Relaxed structures from a DFT study of Cr(CO)6 adsorbed on bare W(110)

They can include metastable forms and reference structures, such as a clean host or a free molecule. Learned potentials proposed many of the starting structures, and made any amorphous part.

A slab (C6CrO6W64), relaxed in r2SCAN+rVV10 with the first 32 atoms held:
77
Lattice="10.9511 0 0 -3.6504 10.3248 0 0 0 28" pbc="T T F"
W 0.913 1.291 5
W 3.65 1.291 5
W 6.388 1.291 5
W 9.126 1.291 5
W 0 3.872 5
W 2.738 3.872 5
W 5.476 3.872 5
W 8.213 3.872 5
W -0.913 6.453 5
W 1.825 6.453 5
W 4.563 6.453 5
W 7.301 6.453 5
W -1.825 9.034 5
W 0.913 9.034 5
W 3.65 9.034 5
W 6.388 9.034 5
W 0 0 7.235
W 2.738 0 7.235
W 5.476 0 7.235
W 8.213 0 7.235
W -0.913 2.581 7.235
W 1.825 2.581 7.235
W 4.563 2.581 7.235
W 7.301 2.581 7.235
W -1.825 5.162 7.235
W 0.913 5.162 7.235
W 3.65 5.162 7.235
W 6.388 5.162 7.235
W -2.738 7.744 7.235
W 0 7.744 7.235
W 2.738 7.744 7.235
W 5.476 7.744 7.235
W 3.63 1.271 9.444
W 5.448 3.845 9.447
W 7.317 6.488 9.447
W -1.814 9.06 9.444
W 0.894 1.304 9.48
W 6.378 1.285 9.486
W 9.111 1.306 9.491
W -0.019 3.881 9.49
W 2.734 3.858 9.475
W 8.217 3.869 9.493
W 1.845 6.429 9.481
W -0.911 6.465 9.486
W 4.566 6.451 9.533
W 0.932 9.021 9.473
W 3.68 9.023 9.481
W 6.4 9.042 9.475
W 2.736 0.001 11.59
W 4.511 2.536 11.638
W 1.824 2.593 11.623
W 6.451 5.118 11.561
W 0.916 5.176 11.624
W -2.712 7.808 11.638
W 0.022 7.752 11.611
W 1.825 10.301 11.611
W 4.551 10.317 11.624
W 7.289 10.322 11.623
W 7.287 2.534 11.741
W 9.975 2.626 11.657
W -1.785 5.191 11.741
W 2.697 7.772 11.711
W 3.655 5.116 11.812
W 5.521 7.754 11.813
C 5.285 4.079 13.011
C 7.042 6.564 13.011
C 3.898 6.923 13.269
O 5.709 2.818 13.358
O 8.371 6.584 13.358
O 2.942 7.599 13.8
Cr 5.418 5.848 13.993
C 6.724 4.924 15.021
C 4.111 5.115 15.153
C 5.671 7.323 15.154
O 7.503 4.373 15.64
O 3.326 4.662 15.844
O 5.835 8.213 15.847

A slab (C6CrO6W64), relaxed in r2SCAN+rVV10 with the first 32 atoms held:
77
Lattice="10.9511 0 0 -3.6504 10.3248 0 0 0 28" pbc="T T F"
W 0.913 1.291 5
W 3.65 1.291 5
W 6.388 1.291 5
W 9.126 1.291 5
W 0 3.872 5
W 2.738 3.872 5
W 5.476 3.872 5
W 8.213 3.872 5
W -0.913 6.453 5
W 1.825 6.453 5
W 4.563 6.453 5
W 7.301 6.453 5
W -1.825 9.034 5
W 0.913 9.034 5
W 3.65 9.034 5
W 6.388 9.034 5
W 0 0 7.235
W 2.738 0 7.235
W 5.476 0 7.235
W 8.213 0 7.235
W -0.913 2.581 7.235
W 1.825 2.581 7.235
W 4.563 2.581 7.235
W 7.301 2.581 7.235
W -1.825 5.162 7.235
W 0.913 5.162 7.235
W 3.65 5.162 7.235
W 6.388 5.162 7.235
W -2.738 7.744 7.235
W 0 7.744 7.235
W 2.738 7.744 7.235
W 5.476 7.744 7.235
W 0.892 1.271 9.444
W 2.71 3.845 9.447
W 4.579 6.488 9.447
W 6.399 9.06 9.444
W 3.64 1.286 9.486
W 6.373 1.306 9.491
W 9.107 1.304 9.48
W -0.003 3.858 9.475
W 5.479 3.869 9.493
W 8.194 3.881 9.491
W -0.893 6.429 9.481
W 1.828 6.451 9.533
W 7.302 6.465 9.486
W -1.806 9.021 9.473
W 0.942 9.023 9.481
W 3.663 9.042 9.475
W 10.95 0.001 11.59
W 1.773 2.536 11.638
W -0.914 2.593 11.623
W 3.713 5.118 11.561
W -1.822 5.176 11.624
W -2.716 7.752 11.611
W 5.501 7.808 11.638
W -0.913 10.302 11.611
W 1.813 10.318 11.624
W 4.551 10.322 11.623
W 4.549 2.534 11.741
W 7.237 2.626 11.657
W 6.428 5.192 11.741
W -0.042 7.773 11.71
W 0.917 5.116 11.812
W 2.783 7.754 11.812
C 2.547 4.079 13.011
C 4.303 6.564 13.012
C 1.159 6.924 13.267
O 2.971 2.82 13.359
O 5.632 6.584 13.359
O 0.203 7.6 13.799
Cr 2.678 5.85 13.992
C 3.98 4.929 15.027
C 1.365 5.122 15.148
C 2.925 7.329 15.15
O 4.756 4.38 15.653
O 0.574 4.674 15.836
O 3.082 8.223 15.839

A slab (C6CrO6W64), relaxed in r2SCAN+rVV10 with the first 32 atoms held:
77
Lattice="10.9511 0 0 -3.6504 10.3248 0 0 0 28" pbc="T T F"
W 0.913 1.291 5
W 3.65 1.291 5
W 6.388 1.291 5
W 9.126 1.291 5
W 0 3.872 5
W 2.738 3.872 5
W 5.476 3.872 5
W 8.213 3.872 5
W -0.913 6.453 5
W 1.825 6.453 5
W 4.563 6.453 5
W 7.301 6.453 5
W -1.825 9.034 5
W 0.913 9.034 5
W 3.65 9.034 5
W 6.388 9.034 5
W 0 0 7.235
W 2.738 0 7.235
W 5.476 0 7.235
W 8.213 0 7.235
W -0.913 2.581 7.235
W 1.825 2.581 7.235
W 4.563 2.581 7.235
W 7.301 2.581 7.235
W -1.825 5.162 7.235
W 0.913 5.162 7.235
W 3.65 5.162 7.235
W 6.388 5.162 7.235
W -2.738 7.744 7.235
W 0 7.744 7.235
W 2.738 7.744 7.235
W 5.476 7.744 7.235
W 0.924 1.305 9.448
W 2.729 3.848 9.444
W 6.421 9.057 9.447
W 3.659 1.277 9.478
W 6.386 1.288 9.475
W 9.14 1.297 9.473
W -0.012 3.878 9.467
W 5.458 3.871 9.472
W 8.184 3.88 9.474
W 1.836 6.444 9.491
W 4.563 6.438 9.48
W -0.926 6.47 9.475
W 7.296 6.452 9.53
W -1.833 9.048 9.485
W 0.927 9.02 9.483
W 3.653 9.032 9.491
W 8.154 0.051 11.629
W 1.822 2.579 11.591
W 4.56 2.59 11.624
W 7.277 2.598 11.618
W 10.029 2.563 11.617
W 0.897 5.148 11.609
W 0.009 7.72 11.622
W 5.471 7.894 11.642
W -0.9 10.306 11.612
W 1.847 10.283 11.649
W 0.017 0.041 11.716
W -1.762 5.086 11.692
W 3.628 5.095 11.651
W 2.721 7.723 11.75
W 6.348 5.165 11.814
W -2.709 7.716 11.783
C 4.841 6.402 12.987
C 6.886 8.776 13.18
C 7.952 5.848 13.267
O 3.508 6.349 13.343
O 7 9.976 13.706
O 8.947 5.212 13.775
Cr 6.508 6.987 14.011
C 5.297 8.025 15.047
C 6.07 5.498 15.107
C 7.876 7.511 15.205
O 4.582 8.666 15.658
O 5.799 4.602 15.757
O -2.24 7.835 15.908

A slab (C6CrO6W64), relaxed in r2SCAN+rVV10 with the first 32 atoms held:
77
Lattice="10.9511 0 0 -3.6504 10.3248 0 0 0 28" pbc="T T F"
W 0.913 1.291 5
W 3.65 1.291 5
W 6.388 1.291 5
W 9.126 1.291 5
W 0 3.872 5
W 2.738 3.872 5
W 5.476 3.872 5
W 8.213 3.872 5
W -0.913 6.453 5
W 1.825 6.453 5
W 4.563 6.453 5
W 7.301 6.453 5
W -1.825 9.034 5
W 0.913 9.034 5
W 3.65 9.034 5
W 6.388 9.034 5
W 0 0 7.235
W 2.738 0 7.235
W 5.476 0 7.235
W 8.213 0 7.235
W -0.913 2.581 7.235
W 1.825 2.581 7.235
W 4.563 2.581 7.235
W 7.301 2.581 7.235
W -1.825 5.162 7.235
W 0.913 5.162 7.235
W 3.65 5.162 7.235
W 6.388 5.162 7.235
W -2.738 7.744 7.235
W 0 7.744 7.235
W 2.738 7.744 7.235
W 5.476 7.744 7.235
W 6.371 1.264 9.449
W -0.875 6.484 9.427
W 0.893 1.301 9.502
W 3.619 1.314 9.498
W 9.116 1.277 9.474
W 8.203 3.85 9.467
W 0.001 3.872 9.501
W 2.732 3.895 9.454
W 5.488 3.858 9.51
W 4.587 6.441 9.482
W 7.309 6.44 9.492
W 1.831 6.477 9.466
W -1.809 9.038 9.492
W 3.66 9.024 9.474
W 6.386 9.034 9.472
W 0.918 9.054 9.463
W 4.504 2.564 11.616
W 3.663 5.132 11.622
W -1.787 5.269 11.621
W 2.767 7.741 11.608
W 5.497 7.703 11.638
W 8.167 7.745 11.595
W 1.814 10.316 11.61
W 4.567 10.314 11.627
W 10.912 0.015 11.699
W 7.288 2.51 11.669
W 9.953 2.547 11.735
W 0.984 5.164 11.661
W -0.87 10.241 11.664
W 1.754 2.593 11.789
W 6.375 5.13 11.757
W 0.042 7.718 11.753
C 8.551 3.79 12.957
C 1.532 1.142 13.076
C -0.405 6.095 13.179
O 7.233 3.774 13.363
O 1.357 0 13.582
Cr -0.463 4.163 13.746
O -0.275 7.257 13.753
C -0.573 2.479 14.606
C 1.212 4.412 14.575
O 10.283 1.533 15.247
O 2.176 4.581 15.173
C -1.365 4.887 15.218
O 9.024 5.354 16.094

A slab (C6CrO6W64), relaxed in r2SCAN+rVV10 with the first 32 atoms held:
77
Lattice="10.9511 0 0 -3.6504 10.3248 0 0 0 28" pbc="T T F"
W 0.913 1.291 5
W 3.65 1.291 5
W 6.388 1.291 5
W 9.126 1.291 5
W 0 3.872 5
W 2.738 3.872 5
W 5.476 3.872 5
W 8.213 3.872 5
W -0.913 6.453 5
W 1.825 6.453 5
W 4.563 6.453 5
W 7.301 6.453 5
W -1.825 9.034 5
W 0.913 9.034 5
W 3.65 9.034 5
W 6.388 9.034 5
W 0 0 7.235
W 2.738 0 7.235
W 5.476 0 7.235
W 8.213 0 7.235
W -0.913 2.581 7.235
W 1.825 2.581 7.235
W 4.563 2.581 7.235
W 7.301 2.581 7.235
W -1.825 5.162 7.235
W 0.913 5.162 7.235
W 3.65 5.162 7.235
W 6.388 5.162 7.235
W -2.738 7.744 7.235
W 0 7.744 7.235
W 2.738 7.744 7.235
W 5.476 7.744 7.235
W 0.907 1.295 9.471
W 3.657 1.264 9.463
W 6.369 1.281 9.467
W 9.113 1.3 9.498
W -0.017 3.891 9.496
W 2.744 3.859 9.468
W 5.473 3.873 9.488
W 8.216 3.893 9.467
W 1.848 6.437 9.495
W -0.898 6.461 9.456
W 4.578 6.451 9.468
W 7.328 6.456 9.463
W -1.827 9.036 9.479
W 0.91 9.018 9.456
W 3.627 9.043 9.496
W 6.382 9.038 9.471
W 10.942 0.006 11.648
W -0.877 2.535 11.641
W 1.825 2.556 11.621
W 4.489 2.589 11.64
W 0.914 5.142 11.64
W 6.357 5.229 11.64
W 0.011 7.736 11.604
W 2.757 7.75 11.64
W -2.728 7.753 11.603
W 5.499 7.753 11.621
W -0.918 10.312 11.604
W 4.619 10.307 11.641
W 7.337 2.555 11.729
W 5.462 0.008 11.769
W 3.646 5.165 11.803
W 9.114 5.172 11.77
C 5.905 1.689 13.131
C 7.676 4.196 13.131
C 2.643 5.878 13.402
O 5.736 0.537 13.743
Cr 5.752 3.677 13.686
O 8.706 4.737 13.742
C 4.059 3.245 14.408
C 5.589 5.416 14.408
O 2.194 6.196 14.439
O 3.1 2.967 14.977
O 5.529 6.413 14.977
C 6.543 3.121 15.306
O 7.03 2.781 16.276

A slab (C6CrO6W64), relaxed in r2SCAN+rVV10 with the first 32 atoms held:
77
Lattice="10.9511 0 0 -3.6504 10.3248 0 0 0 28" pbc="T T F"
W 0.913 1.291 5
W 3.65 1.291 5
W 6.388 1.291 5
W 9.126 1.291 5
W 0 3.872 5
W 2.738 3.872 5
W 5.476 3.872 5
W 8.213 3.872 5
W -0.913 6.453 5
W 1.825 6.453 5
W 4.563 6.453 5
W 7.301 6.453 5
W -1.825 9.034 5
W 0.913 9.034 5
W 3.65 9.034 5
W 6.388 9.034 5
W 0 0 7.235
W 2.738 0 7.235
W 5.476 0 7.235
W 8.213 0 7.235
W -0.913 2.581 7.235
W 1.825 2.581 7.235
W 4.563 2.581 7.235
W 7.301 2.581 7.235
W -1.825 5.162 7.235
W 0.913 5.162 7.235
W 3.65 5.162 7.235
W 6.388 5.162 7.235
W -2.738 7.744 7.235
W 0 7.744 7.235
W 2.738 7.744 7.235
W 5.476 7.744 7.235
W 2.708 3.837 9.43
W 4.589 6.495 9.433
W 6.405 9.061 9.447
W 0.9 1.263 9.452
W 3.641 1.288 9.508
W 6.369 1.307 9.492
W 9.107 1.302 9.477
W -0.012 3.849 9.466
W 5.475 3.878 9.489
W 8.186 3.88 9.491
W -0.897 6.421 9.466
W 1.822 6.451 9.508
W 7.299 6.467 9.505
W -1.793 9.002 9.491
W 0.932 9.021 9.508
W 3.655 9.057 9.475
W 3.677 5.165 11.524
W 0.008 0.005 11.606
W 2.676 0.026 11.646
W 8.196 0.017 11.624
W 7.23 2.631 11.649
W 10.015 2.573 11.619
W -1.823 5.182 11.629
W -2.675 7.756 11.611
W 1.76 2.583 11.662
W 4.534 2.597 11.718
W 0.866 5.093 11.73
W 6.417 5.205 11.746
W 2.821 7.789 11.733
W 5.491 7.813 11.661
W 1.841 10.324 11.71
W 0.094 7.699 11.799
C 2.479 4.164 12.979
C 4.247 6.578 12.986
C 0.278 9.166 13.074
O 2.988 2.945 13.359
O 5.553 6.57 13.388
O 4.074 0.009 13.549
Cr 2.359 6.085 13.731
C 0.681 5.767 14.538
C 2.382 7.726 14.663
O -0.273 5.58 15.148
C 3.292 5.314 15.155
O 2.434 8.665 15.317
O 3.883 4.823 15.999

A slab (C6CrO6W64), relaxed in rev-vdW-DF2 with the first 32 atoms held:
77
Lattice="10.9873 0 0 -3.6624 10.3589 0 0 0 28.0924" pbc="T T F"
W 0.916 1.295 5.016
W 3.662 1.295 5.016
W 6.409 1.295 5.016
W 9.156 1.295 5.016
W 0 3.885 5.016
W 2.747 3.885 5.016
W 5.494 3.885 5.016
W 8.24 3.885 5.016
W -0.916 6.474 5.016
W 1.831 6.474 5.016
W 4.578 6.474 5.016
W 7.325 6.474 5.016
W -1.831 9.064 5.016
W 0.916 9.064 5.016
W 3.662 9.064 5.016
W 6.409 9.064 5.016
W 0 0 7.259
W 2.747 0 7.259
W 5.494 0 7.259
W 8.24 0 7.259
W -0.916 2.59 7.259
W 1.831 2.59 7.259
W 4.578 2.59 7.259
W 7.325 2.59 7.259
W -1.831 5.179 7.259
W 0.916 5.179 7.259
W 3.662 5.179 7.259
W 6.409 5.179 7.259
W -2.747 7.77 7.259
W 0 7.77 7.259
W 2.747 7.77 7.259
W 5.494 7.77 7.259
W 0.894 1.274 9.469
W 3.652 1.291 9.516
W 6.394 1.309 9.521
W 9.136 1.309 9.509
W -0.002 3.87 9.501
W 2.718 3.857 9.473
W 5.498 3.881 9.523
W 8.222 3.894 9.521
W -0.894 6.448 9.51
W 4.595 6.511 9.472
W 7.325 6.485 9.515
W -1.812 9.05 9.501
W 0.948 9.052 9.51
W 3.674 9.071 9.502
W 6.422 9.092 9.469
W 1.835 6.472 9.566
W -0.001 0 11.624
W 3.733 5.129 11.594
W -2.727 7.78 11.644
W -0.919 10.336 11.644
W 1.775 2.543 11.667
W -0.914 2.603 11.655
W 7.261 2.634 11.695
W -1.826 5.191 11.661
W -0.047 7.802 11.735
W 5.518 7.837 11.667
W 1.821 10.348 11.662
W 4.565 10.353 11.656
W 4.569 2.534 11.776
W 6.457 5.207 11.775
W 0.921 5.138 11.853
W 2.787 7.777 11.855
C 2.562 4.088 13.04
C 4.309 6.593 13.045
C 1.155 6.935 13.288
O 2.983 2.818 13.394
O 5.65 6.608 13.391
O 0.194 7.622 13.828
Cr 2.686 5.861 14.031
C 4.002 4.965 15.072
C 1.391 5.086 15.184
C 2.885 7.337 15.209
O 4.789 4.431 15.714
O 0.62 4.597 15.881
O 3.004 8.228 15.924

A slab (C6CrO6W64), relaxed in vdW-DF2 with the first 32 atoms held:
77
Lattice="11.2424 0 0 -3.7475 10.5994 0 0 0 28.7448" pbc="T T F"
W 0.937 1.325 5.133
W 3.747 1.325 5.133
W 6.558 1.325 5.133
W 9.369 1.325 5.133
W 0 3.975 5.133
W 2.811 3.975 5.133
W 5.622 3.975 5.133
W 8.431 3.975 5.133
W -0.937 6.625 5.133
W 1.873 6.625 5.133
W 4.684 6.625 5.133
W 7.495 6.625 5.133
W -1.874 9.274 5.133
W 0.937 9.274 5.133
W 3.747 9.274 5.133
W 6.558 9.274 5.133
W 0 0 7.428
W 2.811 0 7.428
W 5.622 0 7.428
W 8.431 0 7.428
W -0.937 2.65 7.428
W 1.873 2.65 7.428
W 4.684 2.65 7.428
W 7.495 2.65 7.428
W -1.874 5.299 7.428
W 0.937 5.299 7.428
W 3.747 5.299 7.428
W 6.558 5.299 7.428
W -2.811 7.95 7.428
W 0 7.95 7.428
W 2.811 7.95 7.428
W 5.622 7.95 7.428
W 0.915 1.303 9.693
W 3.734 1.322 9.742
W 6.541 1.341 9.742
W 9.347 1.34 9.731
W 2.78 3.946 9.7
W -0.002 3.959 9.725
W 5.623 3.973 9.748
W 8.411 3.985 9.742
W -0.913 6.598 9.734
W 7.493 6.638 9.742
W 4.702 6.663 9.7
W -1.851 9.258 9.725
W 0.969 9.261 9.734
W 3.76 9.281 9.726
W 6.571 9.303 9.693
W 1.876 6.623 9.793
W 0.001 -0.001 11.896
W 8.424 -0.001 11.927
W -0.938 2.658 11.926
W -1.868 5.309 11.934
W 3.813 5.252 11.878
W -2.789 7.964 11.915
W -0.943 10.574 11.915
W 1.866 10.589 11.935
W 1.8 2.603 11.951
W 4.688 2.589 12.044
W 7.425 2.699 11.97
W 6.614 5.316 12.043
W -0.043 7.98 12.014
W 5.641 8.035 11.951
W 0.922 5.255 12.124
W 2.849 7.978 12.123
C 2.583 4.221 13.348
C 4.362 6.768 13.35
C 1.181 7.092 13.63
O 3.021 2.937 13.694
O 5.721 6.775 13.692
O 0.226 7.78 14.168
Cr 2.74 6.003 14.417
C 4.112 5.06 15.474
C 1.404 5.22 15.621
C 2.977 7.528 15.629
O 4.901 4.518 16.106
O 0.621 4.744 16.313
O 3.121 8.428 16.328

A slab (C6CrO6W64), relaxed in rev-vdW-DF2 with the first 32 atoms held:
77
Lattice="10.9873 0 0 -3.6624 10.3589 0 0 0 28.0924" pbc="T T F"
W 0.916 1.295 5.016
W 3.662 1.295 5.016
W 6.409 1.295 5.016
W 9.156 1.295 5.016
W 0 3.885 5.016
W 2.747 3.885 5.016
W 5.494 3.885 5.016
W 8.24 3.885 5.016
W -0.916 6.474 5.016
W 1.831 6.474 5.016
W 4.578 6.474 5.016
W 7.325 6.474 5.016
W -1.831 9.064 5.016
W 0.916 9.064 5.016
W 3.662 9.064 5.016
W 6.409 9.064 5.016
W 0 0 7.259
W 2.747 0 7.259
W 5.494 0 7.259
W 8.24 0 7.259
W -0.916 2.59 7.259
W 1.831 2.59 7.259
W 4.578 2.59 7.259
W 7.325 2.59 7.259
W -1.831 5.179 7.259
W 0.916 5.179 7.259
W 3.662 5.179 7.259
W 6.409 5.179 7.259
W -2.747 7.77 7.259
W 0 7.77 7.259
W 2.747 7.77 7.259
W 5.494 7.77 7.259
W 0.911 1.3 9.499
W 3.669 1.267 9.49
W 6.391 1.286 9.497
W 9.144 1.304 9.526
W -0.018 3.904 9.523
W 2.755 3.871 9.497
W 5.491 3.887 9.518
W 8.243 3.905 9.497
W -0.9 6.482 9.487
W 1.856 6.457 9.525
W 4.594 6.471 9.497
W 7.353 6.477 9.491
W 0.914 9.047 9.487
W -1.833 9.065 9.507
W 3.638 9.074 9.523
W 6.403 9.067 9.499
W -2.736 7.777 11.638
W 0.012 7.761 11.64
W -0.919 10.346 11.638
W 10.986 0.001 11.682
W -0.879 2.537 11.671
W 1.83 2.563 11.655
W 4.498 2.602 11.67
W 0.915 5.159 11.671
W 6.371 5.25 11.672
W 2.766 7.776 11.672
W 5.518 7.779 11.655
W 4.64 10.342 11.671
W 5.487 0.008 11.801
W 7.364 2.563 11.772
W 3.657 5.184 11.839
W 9.146 5.182 11.802
C 5.904 1.709 13.171
C 7.682 4.222 13.172
C 2.642 5.907 13.442
Cr 5.763 3.692 13.729
O 5.731 0.548 13.783
O 8.716 4.775 13.783
C 4.067 3.256 14.461
C 5.603 5.433 14.468
O 2.199 6.223 14.492
O 3.109 2.974 15.045
O 5.547 6.427 15.058
C 6.562 3.125 15.344
O 7.055 2.771 16.317

A slab (C6CrO6W64), relaxed in vdW-DF2 with the first 32 atoms held:
77
Lattice="11.2424 0 0 -3.7475 10.5994 0 0 0 28.7448" pbc="T T F"
W 0.937 1.325 5.133
W 3.747 1.325 5.133
W 6.558 1.325 5.133
W 9.369 1.325 5.133
W 0 3.975 5.133
W 2.811 3.975 5.133
W 5.622 3.975 5.133
W 8.431 3.975 5.133
W -0.937 6.625 5.133
W 1.873 6.625 5.133
W 4.684 6.625 5.133
W 7.495 6.625 5.133
W -1.874 9.274 5.133
W 0.937 9.274 5.133
W 3.747 9.274 5.133
W 6.558 9.274 5.133
W 0 0 7.428
W 2.811 0 7.428
W 5.622 0 7.428
W 8.431 0 7.428
W -0.937 2.65 7.428
W 1.873 2.65 7.428
W 4.684 2.65 7.428
W 7.495 2.65 7.428
W -1.874 5.299 7.428
W 0.937 5.299 7.428
W 3.747 5.299 7.428
W 6.558 5.299 7.428
W -2.811 7.95 7.428
W 0 7.95 7.428
W 2.811 7.95 7.428
W 5.622 7.95 7.428
W 0.934 1.33 9.719
W 3.759 1.297 9.718
W 6.539 1.319 9.726
W 9.355 1.334 9.748
W -0.02 3.997 9.746
W 2.82 3.96 9.72
W 8.431 3.995 9.726
W -0.923 6.633 9.707
W 1.901 6.605 9.749
W 4.702 6.62 9.72
W 7.524 6.623 9.718
W -1.876 9.276 9.729
W 0.934 9.259 9.707
W 3.719 9.286 9.746
W 6.552 9.276 9.719
W 5.613 3.981 9.75
W -0.9 2.588 11.937
W 1.878 2.623 11.924
W 0.917 5.275 11.935
W 0.012 7.941 11.91
W -2.798 7.956 11.91
W 2.827 7.976 11.935
W 5.648 7.955 11.924
W -0.939 10.586 11.91
W 4.755 10.585 11.938
W 11.239 0.002 11.955
W 4.599 2.682 11.961
W 6.499 5.37 11.961
W 5.612 0.007 12.079
W 7.536 2.621 12.061
W 3.733 5.31 12.14
W 9.359 5.306 12.079
C 6.014 1.762 13.495
C 7.838 4.343 13.494
C 2.807 5.964 13.861
O 5.857 0.593 14.1
O 8.888 4.881 14.099
Cr 5.93 3.757 14.151
O 2.388 6.261 14.919
C 4.23 3.293 14.992
C 5.801 5.513 14.994
O 3.282 3.003 15.583
O 5.76 6.503 15.586
C 6.875 3.09 15.716
O 7.457 2.679 16.615
